Relaxed point defects in NaScCu2Si2Se6 (C2)

Each is one defect in a periodic cell, named by the atoms that it adds and removes. Nearby atoms may have rearranged, and its site needn't be the most stable one. Unless it was free, the lattice is the bulk crystal's, which may come from another functional.

Na in place of one Sc atom (Cu18Na10Sc8Se54Si18, charge -2), relaxed in r2SCAN+rVV10:
108
Lattice="2.2757 11.3253 -7.679 -4.2786 -11.3253 -7.5986 -12.1071 5.6627 7.7998" pbc="T T T"
Si -1.982 0.065 -14.116
Na -3.164 1.964 -11.434
Se -2.152 -0.154 -9.474
Se -5.521 -1.789 -9.353
Se -5.279 1.959 -9.406
Se -2.232 3.863 -9.393
Se -5.402 5.5 -9.446
Se -8.791 3.864 -9.314
Cu -1.032 1.865 -8.963
Cu -4.34 -3.815 -8.932
Cu -7.592 1.872 -8.867
Si -1.01 5.68 -8.775
Si -4.3 0.016 -8.727
Si -7.552 5.671 -8.7
Na -4.267 -7.55 -7.605
Sc -7.547 -1.906 -7.552
Sc -4.271 3.784 -7.602
Sc -0.987 9.468 -7.632
Sc -10.856 3.812 -7.513
Si -1.011 5.675 -6.493
Si -7.519 -5.72 -6.433
Si -10.83 0.007 -6.376
Si -4.28 0.012 -6.448
Si -7.561 5.655 -6.417
Cu -0.984 1.855 -6.324
Cu -4.275 7.52 -6.293
Cu -4.232 -3.83 -6.249
Cu -7.549 1.851 -6.227
Cu -10.842 7.492 -6.191
Se 0.216 3.855 -5.894
Se -3.064 9.509 -5.859
Se -6.562 -3.737 -5.77
Se -9.6 -1.8 -5.753
Se -3.056 -1.797 -5.838
Se -3.293 1.957 -5.779
Se -12.923 3.817 -5.783
Se -6.327 3.84 -5.814
Se -3.163 5.5 -5.755
Se -0.039 7.611 -5.794
Se 0.124 11.172 -5.798
Se -6.394 -7.48 -5.674
Se -6.424 -0.161 -5.687
Se -9.86 1.951 -5.692
Se -6.582 7.599 -5.74
Se -9.695 5.48 -5.647
Se -3.114 -5.769 -5.525
Se -13.075 7.515 -5.449
Na -2.087 -3.641 -3.788
Na -2.201 7.661 -3.791
Na -5.431 13.303 -3.765
Na -8.668 -3.726 -3.744
Na -12.018 1.969 -3.678
Na -5.39 1.988 -3.748
Na -8.721 7.652 -3.738
Se -1.176 5.568 -2.054
Se -1.046 1.875 -2.01
Se -4.259 -3.704 -1.779
Se -14.276 -1.791 -1.772
Se -4.429 -0.164 -1.804
Se -7.536 1.946 -1.755
Se -7.7 5.502 -1.799
Se -4.414 11.17 -1.799
Se -7.537 13.283 -1.75
Se -10.802 -3.721 -1.719
Se -7.805 -1.817 -1.676
Se -1.202 -1.824 -1.69
Se -10.964 -0.107 -1.654
Se -11.09 3.876 -1.663
Se -4.501 3.861 -1.716
Se -10.825 7.62 -1.699
Se -4.298 7.607 -1.728
Se -7.801 9.534 -1.683
Se -10.965 11.161 -1.711
Se -14.12 1.938 -1.632
Cu -3.288 1.859 -1.291
Cu -6.571 -3.796 -1.245
Cu -13.121 -3.748 -1.178
Cu -9.842 1.916 -1.203
Cu -6.609 7.533 -1.248
Cu -9.84 13.17 -1.178
Si -6.575 -0.005 -1.062
Si -3.212 5.665 -1.132
Si -6.562 11.343 -1.062
Si -13.164 -0.043 -0.97
Si -9.844 5.669 -1.041
Sc -9.871 -1.881 0.116
Sc -6.531 3.782 0.064
Sc -9.837 9.446 0.128
Sc -13.128 3.753 0.164
Si -6.578 -0.003 1.222
Si -9.844 5.65 1.242
Si -13.197 -0.007 1.331
Cu -9.806 1.846 1.423
Cu -3.276 1.882 1.372
Cu -6.546 7.553 1.375
Cu -9.844 13.148 1.438
Se -8.601 3.844 1.841
Se -11.912 -1.825 1.892
Se -12.111 1.93 1.934
Se -5.597 1.936 1.898
Se -5.438 5.53 1.856
Se -8.856 7.59 1.92
Se -8.714 -0.18 1.991
Se -11.985 5.491 2.003
Se -8.696 11.147 1.982
Na -10.968 7.61 3.95
Se -9.969 5.536 5.952
Si -12.148 5.746 6.66
